Relaxed structures: Fm-3m LiBr(100) on Cmce BaSiN2(010)

6 cells of LiBr(100) on 2 of BaSiN2(010), with [011] along [001]; the film is strained by −1.6% and −3.0% in the plane and +1.8% along its normal. The learned potential PET-MAD placed the film on the substrate, for up to three pairs of terminations. DFT then relaxed up to 6 Å on each side of the interface, with the rest of the substrate held and the rest of the film rigid, and the same atoms of each slab alone.

The interface (32 Ba, 42 Br, 42 Li, 64 N and 32 Si atoms), relaxed in r2SCAN+rVV10:
212
Lattice="0 7.5741 0 -11.1989 0 0 0 0 56" pbc="T T F"
Ba -8.394 0.371 7.533
Ba -2.795 0.371 7.533
Ba -11.195 3.434 7.527
Ba -5.595 3.434 7.527
N -5.6 0.67 8.241
N 0 0.67 8.241
N -8.398 3.132 8.243
N -2.798 3.132 8.243
N -9.798 5.685 8.329
N -6.998 5.688 8.325
N -4.199 5.685 8.329
N -1.398 5.688 8.325
Si -8.396 4.818 8.807
Si -2.797 4.818 8.807
Si -11.197 6.558 8.807
Si -5.598 6.558 8.807
Si -11.196 1.087 9.967
Si -5.597 1.087 9.967
Si -8.396 2.716 9.969
Si -2.796 2.716 9.969
N -9.796 1.901 10.531
N -6.998 1.9 10.532
N -4.196 1.901 10.531
N -1.398 1.9 10.532
N -8.396 4.391 10.54
N -2.797 4.391 10.54
N -11.197 6.987 10.538
N -5.598 6.987 10.538
Ba -11.198 4.317 11.263
Ba -5.598 4.317 11.263
Ba -8.395 7.06 11.26
Ba -2.796 7.06 11.26
Ba -5.599 0.492 13.21
Ba 0 0.492 13.21
Ba -8.399 3.295 13.21
Ba -2.8 3.295 13.21
N -8.399 0.611 13.925
N -2.8 0.611 13.925
N -5.599 3.176 13.925
N 0 3.176 13.925
N -9.799 5.681 13.975
N -6.999 5.681 13.975
N -4.2 5.681 13.975
N -1.4 5.681 13.975
Si -5.599 4.85 14.52
Si 0 4.85 14.52
Si -8.399 6.511 14.52
Si -2.8 6.511 14.52
Si -8.399 1.063 15.64
Si -2.8 1.063 15.64
Si -5.599 2.724 15.64
Si 0 2.724 15.64
N -9.799 1.893 16.185
N -6.999 1.893 16.185
N -4.2 1.893 16.185
N -1.4 1.893 16.185
N -5.599 4.398 16.235
N 0 4.398 16.235
N -8.399 6.963 16.235
N -2.8 6.963 16.235
Ba -8.399 4.279 16.95
Ba -2.8 4.279 16.95
Ba -5.599 7.082 16.95
Ba 0 7.082 16.95
Ba -8.399 0.492 18.895
Ba -2.8 0.492 18.895
Ba -5.599 3.295 18.895
Ba 0 3.295 18.895
N -5.599 0.611 19.61
N 0 0.611 19.61
N -8.399 3.176 19.61
N -2.8 3.176 19.61
N -9.799 5.681 19.66
N -6.999 5.681 19.66
N -4.2 5.681 19.66
N -1.4 5.681 19.66
Si -8.399 4.85 20.205
Si -2.8 4.85 20.205
Si -5.599 6.511 20.205
Si 0 6.511 20.205
Si -5.599 1.063 21.326
Si 0 1.063 21.326
Si -8.399 2.724 21.326
Si -2.8 2.724 21.326
N -9.799 1.893 21.871
N -6.999 1.893 21.871
N -4.2 1.893 21.871
N -1.4 1.893 21.871
N -8.399 4.398 21.92
N -2.8 4.398 21.92
N -5.599 6.963 21.92
N 0 6.963 21.92
Ba -5.599 4.279 22.636
Ba 0 4.279 22.636
Ba -8.399 7.082 22.636
Ba -2.8 7.082 22.636
Ba -11.188 0.487 24.577
Ba -5.602 0.529 24.593
Ba -8.398 3.255 24.597
Ba -2.809 3.297 24.572
N -6.999 5.678 25.25
N -8.434 0.566 25.293
N -5.563 3.214 25.293
N -2.715 0.663 25.393
N -0.086 3.126 25.396
N -9.803 5.609 25.355
N -4.196 5.749 25.355
N -1.401 5.679 25.408
Si -0.015 4.807 25.929
Si -5.603 4.893 25.862
Si -8.396 6.461 25.864
Si -2.786 6.556 25.924
Si -8.4 0.999 27.026
Si -5.599 2.782 27.026
Si -2.785 1.06 27.142
Si -0.012 2.724 27.141
N -9.803 1.839 27.547
N -7 1.891 27.453
N -4.196 1.944 27.551
N -5.639 4.466 27.581
N -8.361 6.89 27.584
N -11.177 4.409 27.663
N -2.821 6.95 27.654
N -1.398 1.892 27.813
Ba -2.908 4.323 28.197
Ba -11.092 7.046 28.231
Ba -8.372 4.117 28.339
Ba -5.625 7.23 28.313
Li -1.378 1.953 29.784
Br -10.42 3.805 31.437
Br -3.083 7.419 31.402
Br -6.744 3.746 31.521
Br -2.961 3.668 31.503
Br -10.531 7.535 31.548
Br -6.774 7.51 31.567
Li -8.694 1.822 31.713
Li -4.843 1.841 31.696
Li -4.845 5.554 31.849
Li -1.142 5.612 31.849
Li -8.689 5.696 31.876
Li -10.532 3.671 34.195
Li -2.976 7.57 34.158
Li -6.765 3.73 34.317
Br -8.62 1.839 34.364
Br -4.889 1.831 34.352
Br -1.159 1.833 34.432
Li -2.972 3.666 34.403
Br -8.635 5.628 34.417
Br -4.871 5.609 34.397
Br -1.161 5.616 34.392
Li -6.75 7.514 34.363
Li -10.543 7.572 34.352
Li -8.622 1.833 37.153
Li -4.889 1.833 37.153
Li -1.156 1.833 37.153
Br -10.489 3.726 37.153
Br -6.756 3.726 37.153
Br -3.023 3.726 37.153
Li -8.622 5.62 37.153
Li -4.889 5.62 37.153
Li -1.156 5.62 37.153
Br -10.489 7.513 37.153
Br -6.756 7.513 37.153
Br -3.023 7.513 37.153
Br -8.622 1.833 39.923
Br -4.889 1.833 39.923
Br -1.156 1.833 39.923
Li -10.489 3.726 39.923
Li -6.756 3.726 39.923
Li -3.023 3.726 39.923
Br -8.622 5.62 39.923
Br -4.889 5.62 39.923
Br -1.156 5.62 39.923
Li -10.489 7.513 39.923
Li -6.756 7.513 39.923
Li -3.023 7.513 39.923
Li -8.622 1.833 42.693
Li -4.889 1.833 42.693
Li -1.156 1.833 42.693
Br -10.489 3.726 42.693
Br -6.756 3.726 42.693
Br -3.023 3.726 42.693
Li -8.622 5.62 42.693
Li -4.889 5.62 42.693
Li -1.156 5.62 42.693
Br -10.489 7.513 42.693
Br -6.756 7.513 42.693
Br -3.023 7.513 42.693
Br -8.616 1.83 45.413
Br -4.883 1.83 45.413
Br -1.15 1.83 45.413
Br -8.616 5.617 45.413
Br -4.883 5.617 45.413
Br -1.15 5.617 45.413
Li -10.476 3.731 45.509
Li -6.743 3.731 45.509
Li -3.01 3.731 45.509
Li -10.476 7.518 45.509
Li -6.743 7.518 45.509
Li -3.01 7.518 45.509
Li -8.624 1.833 47.986
Li -4.891 1.833 47.986
Li -1.159 1.833 47.986
Li -8.624 5.62 47.986
Li -4.891 5.62 47.986
Li -1.159 5.62 47.986
Br -10.491 3.722 48.241
Br -6.758 3.722 48.241
Br -3.025 3.722 48.241
Br -10.491 7.509 48.241
Br -6.758 7.509 48.241
Br -3.025 7.509 48.241

The strained slab of Fm-3m LiBr(100) alone (42 Br and 42 Li atoms), relaxed in r2SCAN+rVV10:
84
Lattice="0 7.5741 0 -11.1989 0 0 0 0 30.24" pbc="T T F"
Br -10.498 3.724 6.801
Br -6.763 3.726 6.797
Br -3.032 3.725 6.793
Br -10.499 7.512 6.797
Br -6.759 7.511 6.795
Br -3.034 7.513 6.793
Li -8.631 1.835 7.061
Li -4.899 1.836 7.058
Li -1.168 1.834 7.06
Li -8.632 5.622 7.055
Li -4.897 5.622 7.056
Li -1.169 5.624 7.054
Li -10.499 3.733 9.52
Li -6.764 3.733 9.521
Li -3.033 3.733 9.514
Li -10.497 7.517 9.512
Li -6.766 7.518 9.513
Li -3.031 7.518 9.526
Br -8.631 1.833 9.633
Br -4.898 1.834 9.635
Br -1.163 1.834 9.633
Br -8.63 5.619 9.634
Br -4.898 5.622 9.636
Br -1.164 5.622 9.635
Li -8.632 1.836 12.36
Li -4.899 1.836 12.36
Li -1.167 1.836 12.36
Br -10.499 3.73 12.36
Br -6.766 3.73 12.36
Br -3.033 3.73 12.36
Li -8.632 5.623 12.36
Li -4.899 5.623 12.36
Li -1.167 5.623 12.36
Br -10.499 7.517 12.36
Br -6.766 7.517 12.36
Br -3.033 7.517 12.36
Br -8.632 1.836 15.129
Br -4.899 1.836 15.129
Br -1.167 1.836 15.129
Li -10.499 3.73 15.129
Li -6.766 3.73 15.129
Li -3.033 3.73 15.129
Br -8.632 5.623 15.129
Br -4.899 5.623 15.129
Br -1.167 5.623 15.129
Li -10.499 7.517 15.129
Li -6.766 7.517 15.129
Li -3.033 7.517 15.129
Li -8.632 1.836 17.899
Li -4.899 1.836 17.899
Li -1.167 1.836 17.899
Br -10.499 3.73 17.899
Br -6.766 3.73 17.899
Br -3.033 3.73 17.899
Li -8.632 5.623 17.899
Li -4.899 5.623 17.899
Li -1.167 5.623 17.899
Br -10.499 7.517 17.899
Br -6.766 7.517 17.899
Br -3.033 7.517 17.899
Br -8.626 1.833 20.619
Br -4.893 1.833 20.619
Br -1.16 1.833 20.619
Br -8.626 5.62 20.619
Br -4.893 5.62 20.619
Br -1.16 5.62 20.619
Li -10.486 3.734 20.715
Li -6.753 3.734 20.715
Li -3.02 3.734 20.715
Li -10.486 7.521 20.715
Li -6.753 7.521 20.715
Li -3.02 7.521 20.715
Li -8.635 1.836 23.193
Li -4.902 1.836 23.193
Li -1.169 1.836 23.193
Li -8.635 5.623 23.193
Li -4.902 5.623 23.193
Li -1.169 5.623 23.193
Br -10.501 3.725 23.447
Br -6.769 3.725 23.447
Br -3.035 3.725 23.447
Br -10.501 7.512 23.447
Br -6.769 7.512 23.447
Br -3.035 7.512 23.447
